Relaxed structures: amorphous Ni60P22B18

A learned potential made each cell by melting and quenching, and DFT then relaxed it at 0 K.

A cell of the glass, with its volume free (18 B, 60 Ni and 22 P atoms), relaxed in r2SCAN:
100
Lattice="10.1545 0 0 0 10.1545 0 0 0 10.1545" pbc="T T T"
Ni 0.862 0.381 0.027
Ni 7.683 2.268 0.151
Ni 0.881 7.117 0.399
Ni 5.249 2.094 0.726
Ni 6.603 9.993 0.705
Ni 5.001 7.264 1.039
Ni 0.944 2.639 1.146
Ni 4.658 4.635 1.098
Ni 2.972 8.852 1.165
Ni 7.324 4.431 1.255
P 7.133 6.638 1.288
B 3.92 0.573 1.4
Ni 8.743 8.367 1.38
Ni 10.09 4.978 1.515
B 4.926 9.237 1.47
B 2.063 0.709 1.608
B 9.04 3.061 1.638
Ni 9.259 0.844 1.701
Ni 2.8 6.456 1.975
P 2.235 4.207 2.077
B 7.634 10.009 2.273
Ni 3.365 2.299 2.452
P 0.144 7.14 2.511
Ni 0.902 9.231 2.464
Ni 7.314 2.107 2.562
P 5.537 3.336 2.616
Ni 6.481 8.326 2.682
Ni 5.524 0.488 2.813
B 0.311 3.484 2.91
B 2.549 8.164 3.143
Ni 0.995 1.473 3.233
P 4.784 6.602 3.161
Ni 3.089 0.012 3.33
Ni 8.265 6.656 3.349
B 9.257 2.184 3.353
Ni 8.538 4.131 3.405
Ni 3.907 4.596 3.519
Ni 1.149 5.424 3.599
Ni 8.254 0.338 4.049
P 0.15 9.927 4.398
Ni 3.104 6.765 4.531
P 2.572 1.842 4.624
Ni 4.671 2.232 4.595
B 8.039 2.397 4.623
B 9.501 5.424 4.619
P 7.705 8.397 4.644
B 6.614 1.505 4.709
Ni 0.791 7.86 4.654
Ni 6.472 3.752 4.764
B 7.679 5.333 4.839
B 2.798 8.743 4.79
P 5.306 0.094 4.926
Ni 1.158 3.428 4.89
Ni 6.207 6.733 4.891
B 2.55 4.894 5.13
Ni 9.773 1.645 5.503
Ni 8.774 3.914 5.781
Ni 4.522 5.143 5.84
Ni 3.317 0.229 5.877
Ni 8.721 6.835 5.869
Ni 0.782 5.592 6.027
Ni 7.158 9.951 6.2
P 5.07 3.194 6.541
Ni 5.052 8.741 6.452
Ni 0.87 9.796 6.549
B 2.865 5.947 6.608
Ni 2.707 8.016 6.61
P 0.405 3.306 6.924
P 0.495 7.62 6.923
Ni 2.584 3.987 6.982
Ni 6.724 4.808 7.092
P 5.544 6.683 7.139
P 8.999 0.529 7.164
Ni 8.824 8.589 7.663
Ni 3.856 1.813 7.841
B 3.607 9.572 7.761
Ni 9.246 4.934 7.875
P 7.772 6.677 7.943
Ni 8.85 2.486 8.121
P 1.991 0.743 8.228
Ni 1.701 6.324 8.224
P 6.329 9.552 8.286
Ni 4.094 5.498 8.358
Ni 6.029 2.833 8.469
Ni 4.611 7.954 8.692
Ni 1.051 2.807 8.905
Ni 2.034 8.745 8.879
P 7.589 4.123 9.159
B 6.326 1.072 9.308
Ni 8.567 0.263 9.367
P 4.102 3.433 9.424
P 0.4 5.067 9.544
Ni 7.171 8.008 9.583
Ni 4.505 10.146 9.601
P 9.865 8.716 9.67
Ni 8.579 5.997 9.924
P 3.127 6.938 9.938
B 9.638 1.911 10.014
Ni 2.45 4.763 10.112
Ni 2.914 1.744 10.152

A cell of the glass, with its volume free (18 B, 60 Ni and 22 P atoms), relaxed in r2SCAN:
100
Lattice="10.147 0 0 0 10.147 0 0 0 10.147" pbc="T T T"
Ni 0.256 2.878 0.088
P 8.226 3.804 0.121
B 1.418 4.602 0.071
P 1.953 1.317 0.217
Ni 8.4 5.991 0.327
B 2.423 7.387 0.308
P 5.054 9.478 0.324
Ni 4.394 7.335 0.634
Ni 4.13 1.375 0.678
P 8.3 9.905 0.653
Ni 6.276 2.888 0.899
Ni 0.687 6.366 0.87
Ni 6.757 8.198 0.941
Ni 0.214 0.343 1.065
Ni 8.469 1.876 1.273
Ni 2.943 5.146 1.395
Ni 9.276 8.15 1.53
P 4.32 3.531 1.701
Ni 5.807 5.362 1.722
Ni 6.361 0.393 1.795
Ni 0.578 4.278 1.963
B 0.217 2.201 2.097
P 1.168 8.874 2.125
B 9.46 5.934 2.277
Ni 8.193 4.265 2.352
B 4.326 6.541 2.433
Ni 2.456 7.183 2.434
Ni 2.104 0.816 2.457
P 4.295 0.646 2.758
B 7.144 2.027 2.794
Ni 7.711 6.811 2.838
Ni 4.873 8.64 2.765
B 6.973 8.801 2.834
Ni 5.766 3.458 3.441
P 2.075 4.909 3.495
B 5.657 6.341 3.533
Ni 9.044 1.822 3.636
B 6.866 5.155 3.575
Ni 0.156 7.584 3.657
Ni 1.102 2.853 3.836
Ni 3.517 2.244 3.953
Ni 7.232 0.225 4.122
Ni 9.942 5.086 4.14
P 8.451 8.563 4.127
Ni 2.248 9.094 4.155
Ni 3.973 6.85 4.419
B 6.983 2.209 4.518
Ni 6.31 7.934 4.685
P 1.683 1.009 4.792
B 9.537 3.247 4.8
Ni 7.759 4.065 4.912
P 4.427 9.004 4.894
Ni 1.682 6.314 5.134
Ni 9.861 10.005 5.117
Ni 5.704 5.358 5.329
Ni 8.213 6.583 5.251
P 4.984 2.628 5.424
Ni 2.968 4.175 5.461
B 6.52 1.258 5.807
P 0.94 8.308 5.776
Ni 3.518 0.553 5.959
Ni 8.43 2.143 6.146
P 9.914 5.684 6.278
Ni 3.026 8.084 6.307
Ni 0.509 3.662 6.388
Ni 5.902 9.576 6.506
P 3.841 6.012 6.565
B 8.944 0.353 6.843
P 7.06 7.698 6.835
Ni 0.793 1.222 7.03
P 7.092 4.389 7.015
Ni 4.809 3.917 7.198
B 7.316 0.845 7.325
P 2.419 2.898 7.254
Ni 5.349 1.53 7.481
Ni 1.001 6.928 7.512
Ni 10.046 9.082 7.531
Ni 5.817 6.079 7.724
B 7.837 9.392 7.683
Ni 8.38 6.171 7.792
P 3.933 9.376 7.82
Ni 2.56 4.914 8.026
P 9.594 2.767 8.093
Ni 2.976 1.15 8.372
Ni 7.369 2.673 8.501
Ni 3.364 7.181 8.547
Ni 0.118 4.855 8.688
Ni 5.699 8.295 8.725
B 1.152 0.041 8.825
Ni 9.337 0.756 8.99
P 5.051 2.786 9.2
B 9.837 6.841 9.187
Ni 8.425 8.297 9.245
Ni 6.812 0.269 9.279
B 1.631 6.285 9.279
Ni 4.628 4.901 9.648
Ni 0.781 8.426 9.723
P 6.306 6.363 9.831
Ni 2.812 3.24 9.867
Ni 2.958 9.355 9.894

A cell of the glass, with its volume free (18 B, 60 Ni and 22 P atoms), relaxed in r2SCAN:
100
Lattice="10.1988 0 0 0 10.1988 0 0 0 10.1988" pbc="T T T"
Ni 1.263 7.41 0.051
B 8.408 6.229 0.445
Ni 9.684 2.902 0.54
Ni 8.137 9.608 0.514
Ni 0.046 5.381 0.56
B 5.077 2.061 0.704
B 6.705 2.947 0.742
Ni 6.769 5.068 0.741
Ni 3.268 2.993 0.779
P 1.359 1.923 0.99
B 8.595 4.513 0.96
Ni 3.591 7.024 1.002
P 0.007 8.911 1.067
Ni 5.407 9.703 1.117
Ni 6.923 7.463 1.24
Ni 1.848 9.994 1.335
P 8.36 1.352 1.49
P 1.737 6.081 1.755
B 3.539 9.026 1.814
P 5.336 6.042 2.016
Ni 6.262 1.492 2.231
Ni 1.416 3.908 2.219
B 4.235 2.012 2.299
Ni 5.248 3.808 2.259
Ni 8.026 3.338 2.443
P 8.73 8.082 2.37
Ni 8.633 5.891 2.601
Ni 4.895 8.005 2.818
Ni 2.369 1.66 2.943
Ni 10.065 1.834 2.927
Ni 3.432 5.431 2.938
B 3.244 3.463 2.991
Ni 4.313 0.256 3.201
Ni 2.406 7.716 3.25
Ni 0.414 9.356 3.311
B 2.456 9.84 3.384
P 6.309 9.711 3.55
P 9.945 3.922 3.746
Ni 0.918 5.792 3.824
P 6.451 3.18 3.98
Ni 7.62 1.273 4.152
Ni 5.737 5.423 4.223
Ni 8.237 8.93 4.317
Ni 4.325 2.656 4.465
B 4.137 6.884 4.466
B 0.717 7.616 4.531
P 7.781 6.568 4.634
P 9.57 0.474 4.654
Ni 1.742 3.458 4.823
Ni 8.087 4.444 4.822
Ni 6.033 7.791 4.792
B 1.8 9.015 4.754
Ni 3.806 8.825 5.006
Ni 3.522 5.232 5.334
Ni 9.605 2.53 5.443
Ni 2.692 0.809 5.458
Ni 5.912 10.159 5.716
Ni 9.751 6.471 5.769
P 1.528 5.428 5.992
Ni 0.123 8.891 5.96
Ni 6.393 2.451 6.073
P 5.173 4.284 6.289
B 2.254 9.178 6.386
Ni 8.353 0.536 6.458
P 4.515 1.421 6.62
P 1.286 2.228 6.623
Ni 7.69 7.683 6.561
Ni 3.483 7.215 6.779
P 5.496 8.197 6.779
Ni 3.258 3.207 6.945
P 8.112 3.475 6.896
B 8.825 9.076 7.407
Ni 4.028 9.693 7.485
Ni 0.629 0.385 7.609
B 9.372 7.378 7.661
Ni 8.522 5.434 7.774
Ni 0.835 6.152 7.975
Ni 9.609 2.425 8.064
Ni 4.372 5.196 8.088
Ni 1.825 8.527 8.124
Ni 6.764 9.521 8.099
P 8.609 0.534 8.693
P 6.47 5.462 8.743
Ni 1.757 2.52 8.95
B 3.48 3.562 8.945
P 0.3 4.236 8.917
P 3.081 6.901 8.929
Ni 5.226 7.538 8.86
Ni 4.139 1.498 8.99
Ni 7.694 7.362 9.105
Ni 9.832 8.836 9.082
P 2.132 0.308 9.21
Ni 7.766 3.566 9.279
B 5.189 9.907 9.307
B 9.608 6.804 9.407
Ni 5.317 3.625 9.655
Ni 6.615 1.157 9.821
Ni 2.322 5.022 9.775
Ni 3.503 9.055 9.94
B 6.445 8.736 9.962

A cell of the glass, with its volume free (18 B, 60 Ni and 22 P atoms), relaxed in r2SCAN:
100
Lattice="10.1501 0 0 0 10.1501 0 0 0 10.1501" pbc="T T T"
P 4.065 6.295 0.114
P 7.402 6.459 0.085
Ni 6.146 2.098 0.391
Ni 4.33 0.184 0.481
Ni 5.652 7.71 0.522
P 6.617 10.079 0.601
Ni 0.435 1.266 0.683
Ni 3.206 2.579 0.727
B 2.38 0.761 0.877
Ni 9.431 3.531 0.875
P 1.479 4.058 0.937
Ni 7.124 4.451 0.865
B 9.805 8.121 1.06
Ni 9.335 6.147 1.311
Ni 2.329 5.939 1.428
Ni 7.786 8.371 1.36
B 5.132 3.449 1.636
Ni 3.372 8.163 1.561
Ni 8.279 1.041 1.684
B 1.055 7.356 1.8
Ni 1.278 9.392 1.793
Ni 5.149 5.513 1.852
B 9.391 9.475 1.993
B 9.968 2.272 2.311
Ni 5.531 9.387 2.412
B 6.058 7.527 2.489
Ni 4.648 1.631 2.593
B 10.133 0.637 2.706
Ni 1.888 1.528 2.686
Ni 6.863 2.873 2.74
P 8.418 4.568 2.74
Ni 3.165 3.962 2.775
P 3.393 9.942 2.882
Ni 0.477 3.996 2.966
Ni 7.645 6.572 3.177
P 3.68 6.125 3.348
Ni 9.802 7.747 3.25
P 6.736 0.749 3.389
Ni 2.016 7.485 3.599
B 5.727 6.366 3.71
P 5.021 3.47 3.824
Ni 8.716 9.906 3.947
Ni 4.377 8.13 4.159
Ni 0.067 1.94 4.346
P 2.042 3.04 4.496
B 8.846 3.595 4.467
Ni 6.84 4.624 4.52
Ni 2.916 0.933 4.841
P 0.619 6.304 4.828
Ni 7.813 1.913 4.947
P 8.209 7.908 4.872
Ni 5.353 1.593 4.979
Ni 2.717 5.165 5.013
Ni 6.541 9.539 5.156
Ni 0.365 4.217 5.417
P 2.431 8.94 5.392
Ni 5.199 6.2 5.594
Ni 0.237 8.448 5.702
P 9.452 0.48 5.847
B 5.305 8.167 5.899
Ni 4.896 3.871 5.964
B 6.525 2.5 6.398
Ni 8.331 3.718 6.461
Ni 4.306 9.81 6.522
Ni 9.181 6.358 6.574
B 5.981 0.8 6.674
P 6.995 5.405 6.704
Ni 3.491 7.46 6.716
B 3.538 5.42 6.85
Ni 7.017 7.609 6.783
P 2.279 1.201 6.918
Ni 2.437 3.556 6.936
Ni 0.232 2.142 6.998
Ni 1.462 5.988 6.97
Ni 7.854 1.115 7.333
Ni 4.449 1.998 7.398
P 0.065 4.342 7.636
Ni 2.011 9.188 7.702
B 4.302 4.094 7.873
P 0.457 7.677 7.905
P 5.336 8.43 7.949
Ni 9.765 9.805 7.856
Ni 6.338 3.665 7.986
Ni 5.15 6.089 8.157
P 7.695 9.194 8.224
Ni 5.883 0.328 8.715
Ni 8.263 5.065 8.697
B 3.265 3.085 8.874
Ni 2.864 5.194 8.858
Ni 2.723 0.992 9.013
P 9.549 1.616 9.012
Ni 1.18 3.092 9.159
Ni 3.656 8.118 9.192
Ni 8.939 7.681 9.301
B 4.523 1.857 9.413
Ni 0.482 5.507 9.45
P 7.836 2.987 9.46
Ni 4.839 4.159 9.913
Ni 1.271 7.862 9.958
B 2.486 9.426 10.096

A cell of the glass, with its volume free (18 B, 60 Ni and 22 P atoms), relaxed in r2SCAN:
100
Lattice="10.1885 0 0 0 10.1885 0 0 0 10.1885" pbc="T T T"
B 9.763 7.525 0.133
Ni 4.305 8.906 0.25
B 8.097 7.915 0.328
P 2.84 7.33 0.401
Ni 1.768 1.286 0.578
Ni 8.118 1.313 0.723
Ni 3.123 5.098 0.798
Ni 6.281 5.744 0.886
Ni 1.164 8.93 0.949
Ni 7.834 3.786 1.049
B 2.321 3.202 1.103
Ni 1.005 6.449 1.138
Ni 5.395 0.76 1.4
Ni 5.364 3.253 1.373
Ni 0.336 3.042 1.457
P 3.197 0.088 1.633
P 10.038 0.679 1.608
B 3.652 2 1.634
Ni 7.82 9.321 1.75
P 5.705 8.805 1.917
Ni 4.339 7.068 2.022
Ni 9.155 7.409 2.143
B 1.684 4.714 2.216
P 7.008 2.139 2.413
P 8.156 5.479 2.477
P 5.108 5.018 2.591
B 3.212 5.589 2.838
Ni 3.356 3.532 2.916
B 0.844 7.567 2.87
Ni 6.87 7.319 3.1
Ni 2.427 8.872 3.142
Ni 8.733 3.464 3.348
B 0.792 3.709 3.329
Ni 8.532 0.909 3.359
Ni 0.051 5.625 3.361
Ni 0.019 9.366 3.363
Ni 0.575 1.712 3.581
B 8.234 8.856 3.62
Ni 6.432 9.964 3.635
Ni 2.983 1.133 3.731
Ni 5.228 2.043 3.664
B 3.092 7.025 3.828
Ni 6.692 5.036 4.109
Ni 4.64 8.373 4.062
B 2.106 2.939 4.447
B 1.423 0.001 4.529
B 4.59 0.15 4.483
Ni 2.136 5.065 4.456
Ni 9.056 7.379 4.795
B 8.972 2.192 4.909
Ni 1.407 7.47 4.85
B 9.87 0.583 5.03
P 5.845 6.912 5.022
Ni 7.086 1.548 5.284
Ni 0.267 3.586 5.292
P 5.862 3.262 5.466
Ni 3.698 3.529 5.519
Ni 2.993 9.535 5.518
Ni 8.13 9.584 5.527
B 6.014 10.017 5.54
P 0.209 5.747 5.637
Ni 1.723 1.557 5.83
Ni 3.668 6.752 5.765
Ni 7.968 3.755 5.875
Ni 4.653 1.349 6.06
Ni 5.659 5.245 6.309
Ni 0.507 9.457 6.276
Ni 9.176 1.496 6.772
B 3.684 5.053 6.814
Ni 6.958 7.512 6.767
P 9.042 8.141 6.844
P 2.27 8.091 7.014
P 0.764 2.728 7.394
P 7.619 5.226 7.446
Ni 1.749 5.939 7.386
Ni 9.785 4.646 7.519
Ni 6.193 10.136 7.483
Ni 4.926 3.474 7.759
Ni 3.651 9.511 8.088
P 4.42 1.348 8.22
Ni 2.261 1.433 8.253
Ni 0.488 8.111 8.393
P 5.516 8.227 8.417
Ni 7.969 3.176 8.479
Ni 3.617 7.059 8.536
Ni 5.916 5.97 8.605
P 7.963 0.84 8.655
P 3.323 4.806 8.705
Ni 8.522 6.924 8.655
Ni 10.012 1.717 9.146
P 1.239 9.999 9.133
Ni 1.456 3.796 9.343
P 0.256 5.898 9.26
Ni 6.099 1.832 9.45
P 6.222 4.028 9.631
Ni 3.711 2.845 9.832
B 6.703 7.338 9.796
Ni 6.717 9.457 9.809
P 9.465 3.905 9.887
Ni 9.3 9.576 9.874

A cell of the glass, with its volume free (18 B, 60 Ni and 22 P atoms), relaxed in r2SCAN:
100
Lattice="10.1629 0 0 0 10.1629 0 0 0 10.1629" pbc="T T T"
Ni 3.36 3.019 0.172
B 4.978 1.658 0.403
B 2.812 6.819 0.546
Ni 5.498 7.434 0.515
Ni 2.077 8.703 0.476
Ni 7.057 1.801 0.78
Ni 9.985 4.68 0.875
Ni 8.511 9.838 0.969
Ni 3.423 0.674 1.098
Ni 5.777 9.834 1.148
Ni 2.149 4.982 1.166
Ni 5.788 5.043 1.567
P 0.195 8.791 1.585
Ni 9.415 2.327 1.743
B 3.951 4.309 1.687
Ni 8.129 6.083 1.797
P 7.201 8.083 1.782
P 3.913 8.659 1.792
P 7.376 3.578 1.991
P 1.312 1.359 2.089
Ni 5.158 2.602 2.148
Ni 1.367 7.082 2.269
B 8.026 1.065 2.36
Ni 3.808 6.455 2.365
Ni 2.659 3.001 2.603
P 0.645 3.789 2.635
B 10.092 5.739 2.731
Ni 1.938 9.537 2.743
Ni 4.444 0.03 3.345
B 5.483 5.966 3.347
Ni 9.381 7.81 3.32
Ni 7.401 9.652 3.29
Ni 9.719 0.43 3.36
B 8.599 5.893 3.74
Ni 8.023 2.418 3.785
Ni 6.946 4.702 3.821
Ni 1.94 5.183 3.76
Ni 4.328 4.317 3.857
P 3.945 2.112 4.031
Ni 6.939 7.198 3.99
B 4.718 7.368 3.972
B 5.762 8.855 3.979
B 0.627 6.542 4.292
Ni 1.784 1.306 4.394
Ni 9.769 4.428 4.492
P 2.508 9.397 4.8
Ni 5.904 2.076 4.89
P 9.909 2.188 4.925
P 8.937 9.196 4.983
Ni 2.943 6.957 5.152
Ni 0.718 8.215 5.399
Ni 4.46 8.728 5.409
P 2.954 4.775 5.617
Ni 5.237 5.936 5.577
Ni 8.991 6.626 5.559
Ni 6.835 9.172 5.694
Ni 8.2 0.983 5.834
P 6.406 3.976 5.842
Ni 3.774 0.959 5.869
Ni 1.058 5.794 6.354
P 7.006 7.138 6.379
Ni 4.398 3.449 6.585
P 9.276 4.713 6.619
P 5.943 0.833 6.665
P 1.821 1.565 6.773
Ni 2.522 8.879 6.937
B 4.014 7.501 6.953
Ni 9.854 2.34 7.11
Ni 8.955 8.634 7.195
Ni 2.021 3.636 7.493
Ni 3.467 5.657 7.517
B 7.63 1.711 7.624
Ni 7.639 3.764 7.612
P 0.825 7.698 7.599
Ni 4.774 9.463 7.693
B 8.846 0.41 7.776
Ni 0.717 10.145 7.942
Ni 7.992 6.14 8.039
Ni 5.637 7.11 8.05
Ni 3.626 1.738 8.286
B 3.8 3.885 8.52
Ni 10.016 4.665 8.586
Ni 5.926 1.027 8.934
Ni 3.428 7.712 8.923
B 8.145 9.314 8.994
P 2.83 9.921 8.952
B 7.372 2.566 9.103
B 7.999 0.948 9.22
P 6.243 8.959 9.25
Ni 5.557 3.432 9.392
Ni 1.335 6.467 9.358
B 9.684 0.403 9.495
P 6.19 5.608 9.494
Ni 9.875 8.439 9.543
Ni 9.412 2.405 9.555
P 1.257 3.484 9.714
Ni 4.066 5.415 9.91
P 9.184 6.33 9.886
Ni 1.367 1.205 10.033
Ni 7.793 4.325 10.107
